Relaxed structures: Fm-3m Ag(110) on P61 In2Se3(10-10)

12 cells of Ag(110) on 1 of In2Se3(10-10), with [1-1-1] along [1-210]; the film is strained by +1.9% and −3.4% in the plane and +1.3% along its normal. The learned potential PET-MAD placed the film on the substrate, for up to three pairs of terminations. DFT then relaxed up to 6 Å on each side of the interface, with the rest of the substrate held and the rest of the film rigid, and the same atoms of each slab alone.

The interface (Ag96In48Se72), relaxed in r2SCAN+rVV10:
216
Lattice="7.2031 0 0 0 19.3163 0 0 0 50.4" pbc="T T F"
Se 5.067 2.857 7.431
Se 2.423 6.289 7.707
Se 4.628 10.372 7.693
Se 2.018 13.69 7.833
Se 2.478 18.684 7.839
Se 5.296 15.627 7.991
In 4.662 0.604 8.433
In 2.98 3.968 8.36
In 4.364 12.811 8.412
In 2.749 16.016 8.528
Se 5.8 6.843 9.606
Se 1.254 2.766 9.843
Se 1.232 9.594 9.79
In 1.194 6.951 9.868
In 5.759 9.678 9.87
In 6.253 16.294 10.247
In 1.425 19.25 10.241
Se 6.122 12.696 10.364
Se 5.993 19.046 10.398
Se 1.54 16.506 10.811
Se 5.126 3.634 11.801
In 4.76 6.54 11.974
Se 2.163 12.815 11.978
In 2.555 3.28 12.087
Se 2.17 6.09 12.13
In 2.267 10.158 12.092
Se 4.597 16.055 12.24
Se 2.922 0.422 12.316
Se 4.711 9.368 12.294
In 4.662 13.394 12.297
Se 6.079 18.993 14.066
In 6.081 3.753 14.21
Se 6.271 6.388 14.188
Se 0.728 10.049 14.176
Se 1.41 15.774 14.231
In 1.287 0.534 14.305
In 1.052 12.889 14.382
Se 1.401 3.168 14.459
In 6.03 16.108 14.451
Se 5.689 13.268 14.63
Se 2.241 6.829 15.89
Se 4.87 9.607 16.073
Se 4.669 2.896 16.178
In 4.794 6.973 16.248
In 2.225 9.669 16.274
In 4.978 0.011 16.413
In 2.409 16.631 16.439
Se 2.534 12.555 16.509
Se 2.333 19.265 16.614
Se 4.962 16.488 16.797
Se 1.514 3.61 18.058
In 1.173 6.45 18.235
Se 5.802 12.826 18.228
In 6.151 3.23 18.305
In 5.916 10.192 18.382
Se 6.476 0.391 18.511
Se 5.793 6.116 18.456
In 1.122 13.412 18.477
Se 0.932 16.046 18.499
Se 1.124 9.335 18.621
Se 2.478 18.993 20.304
In 2.48 3.753 20.448
Se 2.67 6.388 20.426
Se 4.329 10.049 20.414
In 4.889 0.534 20.543
Se 5.012 15.774 20.469
In 4.654 12.889 20.62
Se 5.002 3.168 20.697
In 2.428 16.108 20.69
Se 2.088 13.268 20.868
Se 5.843 6.829 22.128
Se 1.269 9.607 22.311
Se 1.067 2.896 22.416
In 1.193 6.973 22.486
In 5.827 9.669 22.512
In 1.377 0.011 22.651
Se 6.136 12.555 22.747
In 6.01 16.631 22.677
Se 5.934 19.265 22.852
Se 1.36 16.488 23.035
Se 5.115 3.61 24.295
In 2.55 3.23 24.543
In 4.775 6.45 24.474
Se 2.201 12.826 24.466
In 2.314 10.192 24.62
Se 2.874 0.391 24.749
Se 2.191 6.116 24.694
In 4.723 13.412 24.715
Se 4.534 16.046 24.737
Se 4.726 9.335 24.859
Se 6.385 6.364 26.541
Se 0.648 10.019 26.542
Se 1.371 15.838 26.619
Se 6.087 18.982 26.647
In 6.102 3.724 26.68
In 1.309 0.538 26.83
In 1.029 12.981 26.834
In 5.999 16.105 26.943
Se 1.433 3.168 26.965
Se 5.672 13.277 27.114
Se 4.895 9.812 28.409
In 4.946 7.211 28.501
In 2.284 9.811 28.497
Se 2.435 6.828 28.561
Se 4.8 2.791 28.694
Se 2.521 12.613 28.914
In 2.303 16.613 28.897
In 4.985 19.288 29.013
Se 2.292 19.251 29.198
Se 4.843 16.431 29.27
Se 6.493 6.282 30.371
Se 0.763 9.554 30.638
Se 5.649 12.792 30.712
Se 0.652 15.682 30.651
In 5.997 3.773 30.826
In 5.239 10.167 31.04
In 2.084 7.259 31.134
In 1.228 13.043 31.167
Se 6.11 19.205 31.421
Se 1.547 3.108 31.461
Ag 1.649 0.605 32.656
Ag 3.964 3.747 32.771
Ag 1.849 10.437 32.812
Ag 4.197 13.551 32.773
Ag 6.574 16.761 32.759
Ag 4.004 18.27 32.751
Ag 6.275 2.113 32.918
Ag 6.378 7.039 32.869
Ag 4.029 8.612 32.875
Ag 1.962 15.28 32.863
Ag 1.578 5.348 32.956
Ag 6.609 11.926 33.043
Ag 1.64 7.84 34.198
Ag 1.833 12.797 34.202
Ag 1.753 17.615 34.249
Ag 3.934 1.327 34.295
Ag 1.541 2.95 34.309
Ag 6.323 4.572 34.257
Ag 3.996 6.203 34.28
Ag 6.494 9.449 34.278
Ag 4.159 11.078 34.264
Ag 6.601 14.382 34.29
Ag 4.23 15.937 34.28
Ag 6.468 19.087 34.36
Ag 3.971 3.792 35.718
Ag 6.435 7.023 35.69
Ag 1.708 10.275 35.661
Ag 4.164 13.502 35.713
Ag 1.767 15.141 35.741
Ag 6.555 16.716 35.745
Ag 1.62 0.596 35.765
Ag 6.373 2.195 35.78
Ag 1.588 5.414 35.77
Ag 4.049 8.642 35.751
Ag 6.544 11.891 35.781
Ag 4.081 18.293 35.779
Ag 4.036 1.408 37.22
Ag 1.632 3.012 37.209
Ag 6.421 4.628 37.198
Ag 4.047 6.227 37.189
Ag 1.647 7.86 37.172
Ag 6.472 9.45 37.188
Ag 4.087 11.077 37.183
Ag 1.714 12.682 37.172
Ag 6.514 14.298 37.207
Ag 4.114 15.889 37.227
Ag 1.688 17.505 37.228
Ag 6.468 19.105 37.232
Ag 1.672 0.604 38.658
Ag 6.474 2.213 38.658
Ag 4.073 3.823 38.658
Ag 1.672 5.433 38.658
Ag 6.474 7.043 38.658
Ag 4.073 8.652 38.658
Ag 1.672 10.262 38.658
Ag 6.474 11.872 38.658
Ag 4.073 13.481 38.658
Ag 1.672 15.091 38.658
Ag 6.474 16.701 38.658
Ag 4.073 18.31 38.658
Ag 4.079 1.407 40.106
Ag 1.678 3.017 40.106
Ag 6.481 4.627 40.106
Ag 4.079 6.236 40.106
Ag 1.678 7.846 40.106
Ag 6.481 9.456 40.106
Ag 4.079 11.065 40.106
Ag 1.678 12.675 40.106
Ag 6.481 14.285 40.106
Ag 4.079 15.895 40.106
Ag 1.678 17.504 40.106
Ag 6.481 19.114 40.106
Ag 1.675 0.602 41.609
Ag 6.478 2.212 41.609
Ag 4.077 3.822 41.609
Ag 1.675 5.431 41.609
Ag 6.478 7.041 41.609
Ag 4.077 8.651 41.609
Ag 1.675 10.26 41.609
Ag 6.478 11.87 41.609
Ag 4.077 13.48 41.609
Ag 1.675 15.089 41.609
Ag 6.478 16.699 41.609
Ag 4.077 18.309 41.609
Ag 4.075 1.407 42.967
Ag 1.674 3.017 42.967
Ag 6.476 4.627 42.967
Ag 4.075 6.236 42.967
Ag 1.674 7.846 42.967
Ag 6.476 9.456 42.967
Ag 4.075 11.065 42.967
Ag 1.674 12.675 42.967
Ag 6.476 14.285 42.967
Ag 4.075 15.895 42.967
Ag 1.674 17.504 42.967
Ag 6.476 19.114 42.967

The strained slab of Fm-3m Ag(110) alone (Ag96), relaxed in r2SCAN+rVV10:
96
Lattice="7.2031 0 0 0 19.3163 0 0 0 24" pbc="T T F"
Ag 1.667 0.599 6.955
Ag 6.466 2.209 6.955
Ag 4.064 3.812 6.956
Ag 1.664 5.425 6.956
Ag 6.471 7.04 6.956
Ag 4.07 8.652 6.956
Ag 1.667 10.259 6.956
Ag 6.466 11.867 6.956
Ag 4.065 13.476 6.958
Ag 1.666 15.088 6.957
Ag 6.465 16.694 6.956
Ag 4.065 18.301 6.956
Ag 4.067 1.401 8.321
Ag 1.664 3.013 8.319
Ag 6.468 4.625 8.317
Ag 4.071 6.232 8.309
Ag 1.67 7.842 8.315
Ag 6.472 9.452 8.321
Ag 4.07 11.063 8.323
Ag 1.667 12.673 8.318
Ag 6.469 14.281 8.319
Ag 4.067 15.89 8.323
Ag 1.666 17.501 8.32
Ag 6.47 19.111 8.314
Ag 1.665 0.599 9.826
Ag 6.466 2.209 9.824
Ag 4.067 3.821 9.823
Ag 1.67 5.43 9.824
Ag 6.471 7.038 9.825
Ag 4.07 8.643 9.824
Ag 1.671 10.256 9.825
Ag 6.474 11.867 9.827
Ag 4.07 13.476 9.827
Ag 1.668 15.086 9.826
Ag 6.471 16.698 9.825
Ag 4.069 18.306 9.828
Ag 4.068 1.406 11.272
Ag 1.665 3.015 11.269
Ag 6.47 4.624 11.27
Ag 4.07 6.233 11.27
Ag 1.668 7.843 11.271
Ag 6.471 9.452 11.27
Ag 4.071 11.061 11.271
Ag 1.671 12.671 11.272
Ag 6.473 14.283 11.271
Ag 4.071 15.891 11.271
Ag 1.669 17.5 11.272
Ag 6.47 19.112 11.271
Ag 1.669 0.599 12.736
Ag 6.471 2.209 12.736
Ag 4.07 3.818 12.736
Ag 1.669 5.428 12.736
Ag 6.471 7.038 12.736
Ag 4.07 8.648 12.736
Ag 1.669 10.257 12.736
Ag 6.471 11.867 12.736
Ag 4.07 13.476 12.736
Ag 1.669 15.086 12.736
Ag 6.471 16.696 12.736
Ag 4.07 18.306 12.736
Ag 4.076 1.402 14.184
Ag 1.675 3.012 14.184
Ag 6.477 4.622 14.184
Ag 4.076 6.231 14.184
Ag 1.675 7.841 14.184
Ag 6.477 9.451 14.184
Ag 4.076 11.061 14.184
Ag 1.675 12.67 14.184
Ag 6.477 14.28 14.184
Ag 4.076 15.89 14.184
Ag 1.675 17.499 14.184
Ag 6.477 19.109 14.184
Ag 1.672 0.598 15.686
Ag 6.474 2.207 15.686
Ag 4.073 3.817 15.686
Ag 1.672 5.426 15.686
Ag 6.474 7.036 15.686
Ag 4.073 8.646 15.686
Ag 1.672 10.256 15.686
Ag 6.474 11.865 15.686
Ag 4.073 13.475 15.686
Ag 1.672 15.085 15.686
Ag 6.474 16.694 15.686
Ag 4.073 18.304 15.686
Ag 4.072 1.403 17.045
Ag 1.671 3.012 17.045
Ag 6.473 4.622 17.045
Ag 4.072 6.232 17.045
Ag 1.671 7.841 17.045
Ag 6.473 9.451 17.045
Ag 4.072 11.061 17.045
Ag 1.671 12.67 17.045
Ag 6.473 14.28 17.045
Ag 4.072 15.89 17.045
Ag 1.671 17.5 17.045
Ag 6.473 19.109 17.045

The interface (Ag96In48Se72), relaxed in r2SCAN+rVV10:
216
Lattice="7.2031 0 0 0 19.3163 0 0 0 50.4" pbc="T T F"
Se 1.992 7.139 6.914
Se 1.872 12.246 7.066
Se 4.863 9.611 7.237
In 4.394 7.189 7.787
In 2.194 9.88 7.786
Se 1.607 3.582 9.013
Se 5.685 5.518 9.073
Se 6.052 0.214 9.173
In 0.967 6.34 9.248
Se 5.806 12.927 9.236
In 1.224 13.556 9.23
Se 1.3 16.096 9.169
In 5.927 10.398 9.533
In 6.468 2.644 9.57
Se 0.909 9.1 9.895
Se 2.375 19.102 11.205
Se 2.63 6.308 11.321
In 4.848 0.385 11.449
In 2.626 3.654 11.429
Se 4.257 10.029 11.41
Se 4.916 15.878 11.413
In 2.253 16.042 11.529
In 4.637 13.115 11.593
Se 2.059 13.185 11.701
Se 5.124 3.087 11.778
Se 5.843 6.829 13.048
Se 1.269 9.607 13.231
Se 1.067 2.896 13.336
In 1.193 6.973 13.406
In 5.827 9.669 13.432
In 1.377 0.011 13.572
In 6.01 16.631 13.597
Se 6.136 12.555 13.667
Se 5.934 19.265 13.772
Se 1.36 16.488 13.956
Se 5.115 3.61 15.216
In 4.775 6.45 15.394
Se 2.201 12.826 15.387
In 2.55 3.23 15.464
In 2.314 10.192 15.54
Se 2.191 6.116 15.614
In 4.723 13.412 15.636
Se 2.874 0.391 15.67
Se 4.534 16.046 15.657
Se 4.726 9.335 15.779
Se 6.079 18.993 17.462
In 6.081 3.753 17.606
Se 6.271 6.388 17.584
Se 0.728 10.049 17.572
Se 1.41 15.774 17.628
In 1.287 0.534 17.702
In 1.052 12.889 17.778
In 6.03 16.108 17.848
Se 1.401 3.168 17.855
Se 5.689 13.268 18.026
Se 2.241 6.829 19.286
Se 4.87 9.607 19.469
Se 4.669 2.896 19.575
In 4.794 6.973 19.644
In 2.225 9.669 19.67
In 4.978 0.011 19.81
In 2.409 16.631 19.835
Se 2.534 12.555 19.905
Se 2.333 19.265 20.01
Se 4.962 16.488 20.194
Se 1.514 3.61 21.454
In 1.173 6.45 21.632
Se 5.802 12.826 21.625
In 6.151 3.23 21.702
In 5.916 10.192 21.778
Se 6.476 0.391 21.908
Se 5.793 6.116 21.852
In 1.122 13.412 21.874
Se 0.932 16.046 21.895
Se 1.124 9.335 22.017
Se 2.478 18.993 23.7
In 2.48 3.753 23.844
Se 2.67 6.388 23.822
Se 4.329 10.049 23.81
In 4.889 0.534 23.94
Se 5.012 15.774 23.866
In 4.654 12.889 24.016
Se 5.002 3.168 24.093
In 2.428 16.108 24.086
Se 2.088 13.268 24.264
Se 5.843 6.829 25.524
Se 1.269 9.607 25.707
Se 1.067 2.896 25.813
In 1.193 6.973 25.882
In 5.827 9.669 25.908
In 1.377 0.011 26.048
Se 6.136 12.555 26.143
In 6.01 16.631 26.073
Se 5.934 19.265 26.248
Se 1.36 16.488 26.432
Se 5.142 3.8 27.798
In 2.553 3.425 27.923
In 4.84 6.591 27.989
In 4.47 12.998 28.036
Se 4.55 15.697 28.021
Se 2.89 0.612 28.051
Se 2.185 6.235 28.135
In 2.247 9.884 28.165
Se 4.815 9.386 28.267
Se 1.961 12.51 28.346
Se 5.937 0.06 29.598
Se 1.441 15.862 29.6
In 1.12 0.751 29.922
In 6.301 15.05 29.862
In 5.952 4.066 30.248
Se 5.808 12.511 30.336
Se 1.267 3.342 30.433
Se 5.899 6.624 30.477
Se 1.886 9.515 30.797
In 1.361 12.096 30.999
Se 2.663 18.751 31.51
Se 4.731 16.201 31.561
Se 4.298 3.101 32.017
In 1.723 15.958 32.113
In 5.734 18.795 32.063
Ag 3.641 10.156 33.042
Ag 6.03 6.972 33.136
Ag 6.046 11.861 33.143
Ag 1.322 3.72 33.23
Ag 1.216 8.5 33.172
Ag 3.688 5.382 33.257
Ag 6.234 2.059 33.419
Ag 1.369 13.378 33.375
Ag 3.863 14.779 33.527
Ag 1.157 18.342 33.547
Ag 3.642 0.644 33.55
Ag 6.319 16.428 33.575
Ag 1.276 6.154 34.635
Ag 3.638 7.777 34.613
Ag 6.014 9.398 34.566
Ag 6.131 4.565 34.694
Ag 1.262 10.918 34.652
Ag 3.757 12.388 34.778
Ag 1.281 1.418 34.903
Ag 3.685 3.026 34.894
Ag 6.201 14.037 34.907
Ag 1.416 15.754 34.91
Ag 3.727 17.394 34.869
Ag 6.056 19.011 34.906
Ag 6.058 6.987 36.102
Ag 1.25 8.542 36.141
Ag 1.262 3.819 36.225
Ag 3.675 5.429 36.22
Ag 3.679 10.07 36.197
Ag 6.143 11.654 36.236
Ag 3.675 0.532 36.326
Ag 6.074 2.156 36.304
Ag 1.382 13.29 36.279
Ag 3.769 14.907 36.302
Ag 6.139 16.553 36.34
Ag 1.296 18.21 36.337
Ag 3.671 2.967 37.723
Ag 6.075 4.577 37.676
Ag 1.264 6.171 37.7
Ag 3.68 7.746 37.715
Ag 6.097 9.302 37.7
Ag 1.313 10.909 37.694
Ag 3.741 12.503 37.722
Ag 6.134 14.129 37.748
Ag 1.331 15.75 37.747
Ag 3.708 17.378 37.721
Ag 6.086 19.014 37.749
Ag 1.285 1.329 37.754
Ag 3.699 0.489 39.185
Ag 6.1 2.099 39.185
Ag 1.298 3.708 39.185
Ag 3.699 5.318 39.185
Ag 6.1 6.928 39.185
Ag 1.298 8.538 39.185
Ag 3.699 10.147 39.185
Ag 6.1 11.757 39.185
Ag 1.298 13.367 39.185
Ag 3.699 14.976 39.185
Ag 6.1 16.586 39.185
Ag 1.298 18.196 39.185
Ag 1.304 1.295 40.633
Ag 3.705 2.905 40.633
Ag 6.107 4.515 40.633
Ag 1.304 6.125 40.633
Ag 3.705 7.734 40.633
Ag 6.107 9.344 40.633
Ag 1.304 10.954 40.633
Ag 3.705 12.563 40.633
Ag 6.107 14.173 40.633
Ag 1.304 15.783 40.633
Ag 3.705 17.392 40.633
Ag 6.107 19.002 40.633
Ag 3.703 0.491 42.135
Ag 6.104 2.1 42.135
Ag 1.302 3.71 42.135
Ag 3.703 5.32 42.135
Ag 6.104 6.929 42.135
Ag 1.302 8.539 42.135
Ag 3.703 10.149 42.135
Ag 6.104 11.758 42.135
Ag 1.302 13.368 42.135
Ag 3.703 14.978 42.135
Ag 6.104 16.588 42.135
Ag 1.302 18.197 42.135
Ag 1.3 1.295 43.494
Ag 3.701 2.905 43.494
Ag 6.102 4.515 43.494
Ag 1.3 6.124 43.494
Ag 3.701 7.734 43.494
Ag 6.102 9.344 43.494
Ag 1.3 10.953 43.494
Ag 3.701 12.563 43.494
Ag 6.102 14.173 43.494
Ag 1.3 15.782 43.494
Ag 3.701 17.392 43.494
Ag 6.102 19.002 43.494
